Relaxed structures: Fm-3m Cu(100) on Cmcm ZrSi2(010)

2 cells of Cu(100) on 1 of ZrSi2(010), with [010] along [001]; the film is strained by +3.2% and +2.6% in the plane and −4.3% along its normal. The learned potential PET-MAD placed the film on the substrate, for up to three pairs of terminations. DFT then relaxed up to 6 Å on each side of the interface, with the rest of the substrate held and the rest of the film rigid, and the same atoms of each slab alone.

The interface (Cu14Si8Zr4), relaxed in r2SCAN+rVV10:
26
Lattice="3.6636 0 0 0 3.682 0 0 0 38.4" pbc="T T F"
Si 2.745 1.839 6.839
Zr 0.913 3.681 7.428
Si 2.746 0.001 9.545
Si 0.916 1.842 9.542
Zr 2.748 1.841 11.693
Si 0.916 0 12.488
Si 2.748 0 14.029
Zr 0.916 1.841 14.824
Si 0.915 0 16.983
Si 2.748 1.84 16.989
Zr 2.747 3.681 19.117
Si 0.915 1.84 19.991
Cu 2.748 1.84 21.487
Cu 0.916 3.681 21.486
Cu 0.917 1.84 23.186
Cu 2.748 3.681 23.188
Cu 2.749 1.84 24.867
Cu 0.916 3.681 24.867
Cu 0.917 1.84 26.545
Cu 2.749 3.682 26.545
Cu 0.916 0 28.22
Cu 2.748 1.841 28.22
Cu 0.914 1.839 29.93
Cu 2.746 3.681 29.93
Cu 2.745 1.839 31.573
Cu 0.914 3.68 31.573

The strained slab of Fm-3m Cu(100) alone (Cu14), relaxed in r2SCAN+rVV10:
14
Lattice="3.6636 0 0 0 3.682 0 0 0 24" pbc="T T F"
Cu 0.918 0.001 6.974
Cu 2.75 1.842 6.974
Cu 2.751 0.001 8.616
Cu 0.919 1.842 8.616
Cu 0.92 0.001 10.323
Cu 2.752 1.842 10.323
Cu 2.753 0.001 11.998
Cu 0.921 1.842 11.998
Cu 0.92 0.001 13.673
Cu 2.752 1.843 13.673
Cu 2.75 0 15.383
Cu 0.918 1.841 15.383
Cu 0.918 0 17.026
Cu 2.75 1.841 17.026

The interface (Cu14Si8Zr4), relaxed in r2SCAN+rVV10:
26
Lattice="3.6636 0 0 0 3.682 0 0 0 38.4" pbc="T T F"
Zr 2.744 3.681 7.069
Si 0.914 1.838 7.407
Si 2.747 1.84 9.094
Zr 0.915 3.68 10.002
Si 2.748 0 12.115
Si 0.916 1.841 12.113
Zr 2.748 1.841 14.252
Si 0.916 0 15.046
Si 2.748 0.002 16.561
Zr 0.916 1.843 17.394
Si 0.918 0.004 19.58
Si 2.749 1.846 19.587
Cu 2.75 0.006 21.223
Cu 0.918 1.848 21.356
Cu 0.919 0.008 23.061
Cu 2.75 1.849 23.058
Cu 2.751 0.008 24.743
Cu 0.919 1.849 24.752
Cu 0.919 0.009 26.428
Cu 2.751 1.85 26.428
Cu 2.749 0.009 28.104
Cu 0.918 1.85 28.104
Cu 0.916 0.008 29.813
Cu 2.748 1.849 29.813
Cu 2.747 0.007 31.457
Cu 0.915 1.848 31.457

The interface (Cu14Si8Zr4), relaxed in r2SCAN+rVV10:
26
Lattice="3.6636 0 0 0 3.682 0 0 0 38.4" pbc="T T F"
Si 2.749 0.001 6.882
Si 0.911 1.836 6.88
Zr 2.746 1.838 9.055
Si 0.915 3.68 9.797
Si 2.748 0 11.355
Zr 0.916 1.841 12.15
Si 0.916 0 14.287
Si 2.748 1.841 14.288
Zr 2.748 3.682 16.426
Si 0.916 1.84 17.33
Zr 0.921 3.681 19.37
Si 2.753 1.84 19.811
Cu 2.752 3.68 21.544
Cu 0.92 1.839 21.552
Cu 0.921 3.68 23.24
Cu 2.752 1.839 23.257
Cu 0.921 1.839 24.934
Cu 2.753 3.68 24.93
Cu 2.753 1.839 26.607
Cu 0.921 3.68 26.607
Cu 0.92 1.839 28.282
Cu 2.752 3.68 28.282
Cu 2.75 1.838 29.991
Cu 0.918 3.679 29.991
Cu 0.917 1.838 31.635
Cu 2.749 3.679 31.635
